Relaxed crystal structures

BSb (F-43m), relaxed in r2SCAN:
{"group": "F-43m", "cell": {"a": 5.25}, "sites": [["B", "4a", 0, 0, 0], ["Sb", "4c", 0.25, 0.25, 0.25]]}
